Relaxed structures from a DFT study of CF2CCHC(CF2)O adsorbed on Al-terminated θ-CuAl2(001)

They can include metastable forms and reference structures, such as a clean host or a free molecule. Learned potentials proposed many of the starting structures, and made any amorphous part.

A slab (Al80C5Cu30F4HO), relaxed in rev-vdW-DF2 with the first 60 atoms held:
121
Lattice="13.5152 0 0 0 13.5152 0 0 0 25" pbc="T T F"
Al 2.275 0.068 6
Al 5.474 0.428 6
Al 13.447 2.275 6
Al 3.131 2.635 6
Al 7.681 2.771 6
Al 10.88 3.131 6
Al 5.338 4.978 6
Al 8.537 5.338 6
Al 13.087 5.474 6
Al 2.771 5.834 6
Al 10.744 7.681 6
Al 0.428 8.041 6
Al 4.978 8.177 6
Al 8.177 8.537 6
Al 2.635 10.384 6
Al 5.834 10.744 6
Al 10.384 10.88 6
Al 0.068 11.24 6
Al 8.041 13.087 6
Al 11.24 13.447 6
Cu 0 0 7.218
Cu 9.461 1.352 7.218
Cu 5.406 2.703 7.218
Cu 1.352 4.055 7.218
Cu 10.812 5.406 7.218
Cu 6.758 6.758 7.218
Cu 2.703 8.109 7.218
Cu 12.164 9.461 7.218
Cu 8.109 10.812 7.218
Cu 4.055 12.164 7.218
Al 3.987 0.924 8.435
Al 7.186 1.284 8.435
Al 11.736 1.419 8.435
Al 1.419 1.779 8.435
Al 9.393 3.627 8.435
Al 12.591 3.987 8.435
Al 3.627 4.122 8.435
Al 6.826 4.482 8.435
Al 1.284 6.33 8.435
Al 4.482 6.69 8.435
Al 9.033 6.826 8.435
Al 12.232 7.186 8.435
Al 6.69 9.033 8.435
Al 9.889 9.393 8.435
Al 0.924 9.529 8.435
Al 4.122 9.889 8.435
Al 12.096 11.736 8.435
Al 1.779 12.096 8.435
Al 6.33 12.232 8.435
Al 9.529 12.591 8.435
Cu 0 0 9.653
Cu 9.461 1.352 9.653
Cu 5.406 2.703 9.653
Cu 1.352 4.055 9.653
Cu 10.812 5.406 9.653
Cu 6.758 6.758 9.653
Cu 2.703 8.109 9.653
Cu 12.164 9.461 9.653
Cu 8.109 10.812 9.653
Cu 4.055 12.164 9.653
Al 0.41 8.011 10.737
Al 2.283 0.081 10.752
Al 5.521 0.404 10.779
Al 13.414 2.271 10.807
Al 3.132 2.629 10.814
Al 7.693 2.779 10.825
Al 10.887 3.115 10.815
Al 5.325 5.001 10.816
Al 8.533 5.331 10.821
Al 13.08 5.478 10.827
Al 2.795 5.841 10.813
Al 10.7 7.695 10.788
Al 4.97 8.216 10.804
Al 8.162 8.55 10.843
Al 5.814 10.73 10.807
Al 10.41 10.906 10.799
Al 11.251 13.425 10.787
Al 2.592 10.403 10.925
Al 8.059 13.076 10.852
Al 0.08 11.234 10.962
Cu 9.452 1.324 12.132
Cu 5.425 2.735 12.122
Cu 1.347 4.082 12.139
Cu 10.811 5.397 12.132
Cu 6.76 6.783 12.125
Cu 2.695 8.138 12.119
Cu 12.142 9.476 12.085
Cu 8.113 10.824 12.135
Cu 4.038 12.15 12.114
Cu 0.008 13.49 12.149
Al 1.485 1.836 13.049
Al 9.783 12.513 13.033
Al 4.042 0.972 13.053
Al 7.143 1.181 13.07
Al 11.71 1.353 13.134
Al 9.356 3.615 13.091
Al 12.543 3.855 13.073
Al 3.669 4.248 13.074
Al 6.89 4.499 13.082
Al 1.216 6.36 13.066
Al 4.493 6.745 13.123
Al 9.059 6.897 13.083
Al 12.213 7.191 13.072
Al 6.52 9.099 13.056
Al 9.886 9.381 13.091
Al 6.301 12.21 13.125
Al 0.778 9.2 13.198
Al 4.014 9.925 13.328
Al 1.986 12.7 13.338
Al 12.278 11.667 13.469
O 1.93 12.031 14.995
C 0.675 10.034 15.226
C 1.896 10.748 15.247
C 12.911 10.805 15.177
C 3.223 10.083 15.294
H 0.701 9.086 15.785
F 3.132 8.821 15.872
F 4.115 10.814 16.063
C 12.077 10.67 16.208
F 10.87 11.24 16.309
F 12.283 9.93 17.307

A slab (Al80C5Cu30F4HO), relaxed in rev-vdW-DF2 with the first 60 atoms held:
121
Lattice="13.5152 0 0 0 13.5152 0 0 0 25" pbc="T T F"
Al 2.275 0.068 6
Al 5.474 0.428 6
Al 13.447 2.275 6
Al 3.131 2.635 6
Al 7.681 2.771 6
Al 10.88 3.131 6
Al 5.338 4.978 6
Al 8.537 5.338 6
Al 13.087 5.474 6
Al 2.771 5.834 6
Al 10.744 7.681 6
Al 0.428 8.041 6
Al 4.978 8.177 6
Al 8.177 8.537 6
Al 2.635 10.384 6
Al 5.834 10.744 6
Al 10.384 10.88 6
Al 0.068 11.24 6
Al 8.041 13.087 6
Al 11.24 13.447 6
Cu 0 0 7.218
Cu 9.461 1.352 7.218
Cu 5.406 2.703 7.218
Cu 1.352 4.055 7.218
Cu 10.812 5.406 7.218
Cu 6.758 6.758 7.218
Cu 2.703 8.109 7.218
Cu 12.164 9.461 7.218
Cu 8.109 10.812 7.218
Cu 4.055 12.164 7.218
Al 3.987 0.924 8.435
Al 7.186 1.284 8.435
Al 11.736 1.419 8.435
Al 1.419 1.779 8.435
Al 9.393 3.627 8.435
Al 12.591 3.987 8.435
Al 3.627 4.122 8.435
Al 6.826 4.482 8.435
Al 1.284 6.33 8.435
Al 4.482 6.69 8.435
Al 9.033 6.826 8.435
Al 12.232 7.186 8.435
Al 6.69 9.033 8.435
Al 9.889 9.393 8.435
Al 0.924 9.529 8.435
Al 4.122 9.889 8.435
Al 12.096 11.736 8.435
Al 1.779 12.096 8.435
Al 6.33 12.232 8.435
Al 9.529 12.591 8.435
Cu 0 0 9.653
Cu 9.461 1.352 9.653
Cu 5.406 2.703 9.653
Cu 1.352 4.055 9.653
Cu 10.812 5.406 9.653
Cu 6.758 6.758 9.653
Cu 2.703 8.109 9.653
Cu 12.164 9.461 9.653
Cu 8.109 10.812 9.653
Cu 4.055 12.164 9.653
Al 5.513 0.412 10.822
Al 13.43 2.288 10.801
Al 3.099 2.604 10.801
Al 7.705 2.779 10.809
Al 10.906 3.136 10.799
Al 5.317 4.977 10.826
Al 8.544 5.331 10.836
Al 2.772 5.824 10.794
Al 10.758 7.696 10.825
Al 0.414 7.982 10.818
Al 4.987 8.202 10.817
Al 8.216 8.541 10.774
Al 2.592 10.394 10.792
Al 5.847 10.738 10.824
Al 10.42 10.886 10.796
Al 0.054 11.255 10.846
Al 11.262 13.443 10.82
Al 2.251 0.054 10.852
Al 13.055 5.453 10.919
Al 8.095 13.07 10.887
Cu 12.223 9.461 12
Cu 5.397 2.696 12.128
Cu 1.294 4.075 12.132
Cu 10.8 5.414 12.146
Cu 6.739 6.748 12.136
Cu 2.702 8.122 12.107
Cu 4.058 12.168 12.141
Cu 9.524 1.311 12.161
Cu 8.198 10.801 12.174
Cu 13.472 13.481 12.203
Al 9.012 7.045 13.005
Al 3.869 0.961 13.062
Al 7.199 1.253 13.093
Al 11.846 1.727 13.065
Al 1.374 1.809 13.129
Al 9.429 3.594 13.127
Al 3.593 4.136 13.087
Al 6.928 4.429 13.068
Al 1.317 6.362 13.085
Al 4.44 6.622 13.074
Al 6.68 9.053 13.089
Al 4.17 9.878 13.083
Al 1.757 11.917 13.065
Al 6.376 12.271 13.092
Al 9.918 12.479 13.053
Al 0.893 9.398 13.217
Al 11.889 7.3 13.293
Al 10.099 9.502 13.322
Al 12.429 11.496 13.512
Al 12.65 4.255 13.559
C 13.475 6.893 14.45
O 11.345 8.655 14.7
C 13.103 5.599 15.127
C 0.115 8.239 15.132
C 12.508 9.08 15.225
C 12.545 10.55 15.479
H 0.968 8.48 15.781
F 0.607 5.131 15.987
F 12 5.771 15.997
F 0.149 10.901 16.21
F 11.441 10.956 16.218

A slab (Al80C5Cu30F4HO), relaxed in rev-vdW-DF2 with the first 60 atoms held:
121
Lattice="13.5152 0 0 0 13.5152 0 0 0 25" pbc="T T F"
Al 2.275 0.068 6
Al 5.474 0.428 6
Al 13.447 2.275 6
Al 3.131 2.635 6
Al 7.681 2.771 6
Al 10.88 3.131 6
Al 5.338 4.978 6
Al 8.537 5.338 6
Al 13.087 5.474 6
Al 2.771 5.834 6
Al 10.744 7.681 6
Al 0.428 8.041 6
Al 4.978 8.177 6
Al 8.177 8.537 6
Al 2.635 10.384 6
Al 5.834 10.744 6
Al 10.384 10.88 6
Al 0.068 11.24 6
Al 8.041 13.087 6
Al 11.24 13.447 6
Cu 0 0 7.218
Cu 9.461 1.352 7.218
Cu 5.406 2.703 7.218
Cu 1.352 4.055 7.218
Cu 10.812 5.406 7.218
Cu 6.758 6.758 7.218
Cu 2.703 8.109 7.218
Cu 12.164 9.461 7.218
Cu 8.109 10.812 7.218
Cu 4.055 12.164 7.218
Al 3.987 0.924 8.435
Al 7.186 1.284 8.435
Al 11.736 1.419 8.435
Al 1.419 1.779 8.435
Al 9.393 3.627 8.435
Al 12.591 3.987 8.435
Al 3.627 4.122 8.435
Al 6.826 4.482 8.435
Al 1.284 6.33 8.435
Al 4.482 6.69 8.435
Al 9.033 6.826 8.435
Al 12.232 7.186 8.435
Al 6.69 9.033 8.435
Al 9.889 9.393 8.435
Al 0.924 9.529 8.435
Al 4.122 9.889 8.435
Al 12.096 11.736 8.435
Al 1.779 12.096 8.435
Al 6.33 12.232 8.435
Al 9.529 12.591 8.435
Cu 0 0 9.653
Cu 9.461 1.352 9.653
Cu 5.406 2.703 9.653
Cu 1.352 4.055 9.653
Cu 10.812 5.406 9.653
Cu 6.758 6.758 9.653
Cu 2.703 8.109 9.653
Cu 12.164 9.461 9.653
Cu 8.109 10.812 9.653
Cu 4.055 12.164 9.653
Al 2.274 0.065 10.83
Al 5.52 0.436 10.763
Al 13.435 2.253 10.808
Al 3.123 2.596 10.794
Al 10.911 3.114 10.76
Al 5.369 4.976 10.803
Al 2.804 5.82 10.814
Al 10.696 7.663 10.816
Al 0.398 7.997 10.803
Al 5.01 8.219 10.795
Al 8.192 8.532 10.816
Al 2.625 10.39 10.819
Al 10.38 10.906 10.786
Al 0.062 11.235 10.838
Al 8.067 13.119 10.85
Al 11.247 13.435 10.834
Al 7.698 2.788 10.88
Al 8.52 5.321 10.933
Al 13.052 5.444 10.86
Al 5.859 10.778 10.869
Cu 9.532 1.342 12.019
Cu 5.439 2.717 12.107
Cu 1.324 4.041 12.142
Cu 2.69 8.108 12.124
Cu 12.148 9.456 12.113
Cu 4.081 12.174 12.14
Cu 13.503 13.48 12.145
Cu 10.743 5.33 12.176
Cu 6.795 6.749 12.156
Cu 8.118 10.91 12.184
Al 12.525 3.755 13.05
Al 9.843 9.316 13.042
Al 11.855 11.75 13.025
Al 6.375 12.577 13.031
Al 3.984 0.949 13.082
Al 1.453 1.736 13.104
Al 3.586 4.139 13.052
Al 1.16 6.362 13.064
Al 4.451 6.705 13.063
Al 12.175 7.174 13.106
Al 6.723 9.051 13.115
Al 0.914 9.56 13.077
Al 4.219 9.855 13.069
Al 1.786 12.029 13.095
Al 9.615 3.385 13.305
Al 11.73 1.211 13.377
Al 7.337 1.56 13.378
Al 6.255 4.665 13.427
Al 9.031 6.786 13.377
Al 9.398 12.753 13.375
C 8.045 2.88 14.786
O 9.016 0.254 14.892
C 7.255 3.987 15.013
F 9.067 6.312 15.001
C 11.228 0.943 15.444
C 9.775 1.222 15.393
C 9.273 2.523 15.5
F 11.529 13.211 15.965
H 9.789 3.238 16.149
F 11.91 1.867 16.216
F 7.37 4.645 16.192

A slab (Al80C5Cu30F4HO), relaxed in rev-vdW-DF2 with the first 60 atoms held:
121
Lattice="13.5152 0 0 0 13.5152 0 0 0 25" pbc="T T F"
Al 2.275 0.068 6
Al 5.474 0.428 6
Al 13.447 2.275 6
Al 3.131 2.635 6
Al 7.681 2.771 6
Al 10.88 3.131 6
Al 5.338 4.978 6
Al 8.537 5.338 6
Al 13.087 5.474 6
Al 2.771 5.834 6
Al 10.744 7.681 6
Al 0.428 8.041 6
Al 4.978 8.177 6
Al 8.177 8.537 6
Al 2.635 10.384 6
Al 5.834 10.744 6
Al 10.384 10.88 6
Al 0.068 11.24 6
Al 8.041 13.087 6
Al 11.24 13.447 6
Cu 0 0 7.218
Cu 9.461 1.352 7.218
Cu 5.406 2.703 7.218
Cu 1.352 4.055 7.218
Cu 10.812 5.406 7.218
Cu 6.758 6.758 7.218
Cu 2.703 8.109 7.218
Cu 12.164 9.461 7.218
Cu 8.109 10.812 7.218
Cu 4.055 12.164 7.218
Al 3.987 0.924 8.435
Al 7.186 1.284 8.435
Al 11.736 1.419 8.435
Al 1.419 1.779 8.435
Al 9.393 3.627 8.435
Al 12.591 3.987 8.435
Al 3.627 4.122 8.435
Al 6.826 4.482 8.435
Al 1.284 6.33 8.435
Al 4.482 6.69 8.435
Al 9.033 6.826 8.435
Al 12.232 7.186 8.435
Al 6.69 9.033 8.435
Al 9.889 9.393 8.435
Al 0.924 9.529 8.435
Al 4.122 9.889 8.435
Al 12.096 11.736 8.435
Al 1.779 12.096 8.435
Al 6.33 12.232 8.435
Al 9.529 12.591 8.435
Cu 0 0 9.653
Cu 9.461 1.352 9.653
Cu 5.406 2.703 9.653
Cu 1.352 4.055 9.653
Cu 10.812 5.406 9.653
Cu 6.758 6.758 9.653
Cu 2.703 8.109 9.653
Cu 12.164 9.461 9.653
Cu 8.109 10.812 9.653
Cu 4.055 12.164 9.653
Al 2.296 0.088 10.786
Al 5.479 0.457 10.816
Al 13.435 2.283 10.827
Al 3.148 2.631 10.823
Al 7.68 2.768 10.838
Al 10.874 3.136 10.846
Al 5.279 5.004 10.815
Al 8.524 5.307 10.787
Al 13.111 5.475 10.8
Al 0.442 8.004 10.792
Al 4.984 8.216 10.788
Al 8.207 8.534 10.805
Al 2.634 10.383 10.825
Al 10.39 10.895 10.818
Al 0.092 11.221 10.816
Al 8.012 13.119 10.784
Al 11.226 13.448 10.831
Al 2.737 5.827 10.919
Al 10.761 7.67 10.87
Al 5.835 10.781 10.884
Cu 5.44 2.749 11.999
Cu 1.36 4.043 12.139
Cu 6.762 6.754 12.096
Cu 2.708 8.068 12.138
Cu 12.173 9.416 12.141
Cu 8.09 10.848 12.147
Cu 13.501 13.499 12.129
Cu 9.408 1.382 12.178
Cu 10.837 5.422 12.151
Cu 4.084 12.224 12.19
Al 1.561 1.646 13.01
Al 6.456 12.58 13.049
Al 11.748 1.503 13.085
Al 9.245 3.728 13.061
Al 12.613 3.985 13.126
Al 4.538 6.703 13.089
Al 9.028 6.841 13.1
Al 12.567 7.074 13.051
Al 6.646 9.042 13.083
Al 9.851 9.338 13.083
Al 0.944 9.52 13.103
Al 4.151 9.873 13.101
Al 12.041 11.716 13.079
Al 1.769 12.031 13.08
Al 9.567 12.603 13.088
Al 6.71 4.546 13.212
Al 4.174 1.03 13.322
Al 3.519 3.787 13.283
Al 7.199 1.675 13.488
Al 1.548 6.207 13.558
C 4.153 5.289 14.45
O 4.276 2.526 14.692
C 5.323 4.597 15.127
C 2.894 5.762 15.128
C 5.317 3.194 15.217
C 6.513 2.336 15.461
H 6.032 5.131 15.775
F 2.369 4.774 15.994
F 3.128 6.856 15.993
F 6.17 1.204 16.191
F 7.47 3.008 16.198
